Relaxed structures from a DFT study of C2 adsorbed on Mo(110)

They can include metastable forms and reference structures, such as a clean host or a free molecule. Learned potentials proposed many of the starting structures, and made any amorphous part.

A slab (C2Mo64), relaxed in rev-vdW-DF2 with the first 32 atoms held:
66
Lattice="10.9074 0 0 -3.6358 10.2836 0 0 0 20" pbc="T T F"
Mo 0 0 6
Mo 2.727 0 6
Mo 5.454 0 6
Mo 8.181 0 6
Mo -0.909 2.571 6
Mo 1.818 2.571 6
Mo 4.545 2.571 6
Mo 7.272 2.571 6
Mo -1.818 5.142 6
Mo 0.909 5.142 6
Mo 3.636 5.142 6
Mo 6.363 5.142 6
Mo -2.727 7.713 6
Mo 0 7.713 6
Mo 2.727 7.713 6
Mo 5.454 7.713 6
Mo 0.909 1.285 8.226
Mo 3.636 1.285 8.226
Mo 6.363 1.285 8.226
Mo 9.089 1.285 8.226
Mo 0 3.856 8.226
Mo 2.727 3.856 8.226
Mo 5.454 3.856 8.226
Mo 8.181 3.856 8.226
Mo -0.909 6.427 8.226
Mo 1.818 6.427 8.226
Mo 4.545 6.427 8.226
Mo 7.272 6.427 8.226
Mo -1.818 8.998 8.226
Mo 0.909 8.998 8.226
Mo 3.636 8.998 8.226
Mo 6.363 8.998 8.226
Mo 1.833 2.592 10.434
Mo 5.439 7.691 10.434
Mo 0 0 10.48
Mo 2.725 0.007 10.478
Mo 5.454 0 10.453
Mo -0.902 2.572 10.478
Mo 4.549 2.569 10.463
Mo 7.273 2.57 10.458
Mo -1.818 5.142 10.453
Mo 0.906 5.146 10.463
Mo 3.636 5.142 10.469
Mo 6.366 5.138 10.463
Mo -0.002 7.714 10.458
Mo 2.722 7.714 10.463
Mo 8.173 7.712 10.478
Mo 4.546 10.276 10.478
Mo 0.944 1.335 12.635
Mo 3.669 1.288 12.595
Mo 6.353 1.283 12.614
Mo 2.719 3.844 12.588
Mo -0.009 3.889 12.595
Mo 5.447 3.861 12.599
Mo 8.18 3.867 12.614
Mo -0.908 6.417 12.614
Mo 1.824 6.423 12.599
Mo 4.553 6.439 12.589
Mo 7.281 6.395 12.595
Mo 6.327 8.949 12.635
Mo 0.919 9.001 12.614
Mo 3.602 8.995 12.595
Mo 9.021 1.334 12.704
Mo -1.75 8.95 12.705
C 10.355 0.391 13.96
C -3.084 9.893 13.96

A slab (C2Mo64), relaxed in rev-vdW-DF2 with the first 32 atoms held:
66
Lattice="10.9074 0 0 -3.6358 10.2836 0 0 0 20" pbc="T T F"
Mo 0 0 6
Mo 2.727 0 6
Mo 5.454 0 6
Mo 8.181 0 6
Mo -0.909 2.571 6
Mo 1.818 2.571 6
Mo 4.545 2.571 6
Mo 7.272 2.571 6
Mo -1.818 5.142 6
Mo 0.909 5.142 6
Mo 3.636 5.142 6
Mo 6.363 5.142 6
Mo -2.727 7.713 6
Mo 0 7.713 6
Mo 2.727 7.713 6
Mo 5.454 7.713 6
Mo 0.909 1.285 8.226
Mo 3.636 1.285 8.226
Mo 6.363 1.285 8.226
Mo 9.089 1.285 8.226
Mo 0 3.856 8.226
Mo 2.727 3.856 8.226
Mo 5.454 3.856 8.226
Mo 8.181 3.856 8.226
Mo -0.909 6.427 8.226
Mo 1.818 6.427 8.226
Mo 4.545 6.427 8.226
Mo 7.272 6.427 8.226
Mo -1.818 8.998 8.226
Mo 0.909 8.998 8.226
Mo 3.636 8.998 8.226
Mo 6.363 8.998 8.226
Mo -0.887 2.553 10.435
Mo 1.817 2.569 10.448
Mo 0.91 5.144 10.448
Mo 3.614 5.16 10.435
Mo 2.728 0.001 10.472
Mo 8.169 0 10.486
Mo 4.544 2.556 10.463
Mo 7.267 2.56 10.481
Mo -1.817 5.156 10.463
Mo 6.367 5.153 10.482
Mo -2.728 7.725 10.454
Mo -0.001 7.712 10.472
Mo 2.726 7.723 10.453
Mo 5.466 7.713 10.486
Mo 1.82 10.271 10.454
Mo 7.272 10.274 10.453
Mo 9.197 1.22 12.604
Mo 0.906 1.269 12.61
Mo 3.632 1.286 12.58
Mo 0.049 3.843 12.606
Mo 8.368 3.752 12.594
Mo 2.678 3.87 12.606
Mo 5.268 3.961 12.594
Mo -0.904 6.428 12.58
Mo 1.821 6.444 12.61
Mo 4.436 6.494 12.604
Mo 6.376 8.937 12.625
Mo -1.858 8.956 12.595
Mo 0.95 9.041 12.595
Mo 3.623 9.059 12.625
Mo 6.443 1.45 12.771
Mo 7.192 6.263 12.771
C 6.749 3.168 13.956
C 6.887 4.544 13.955
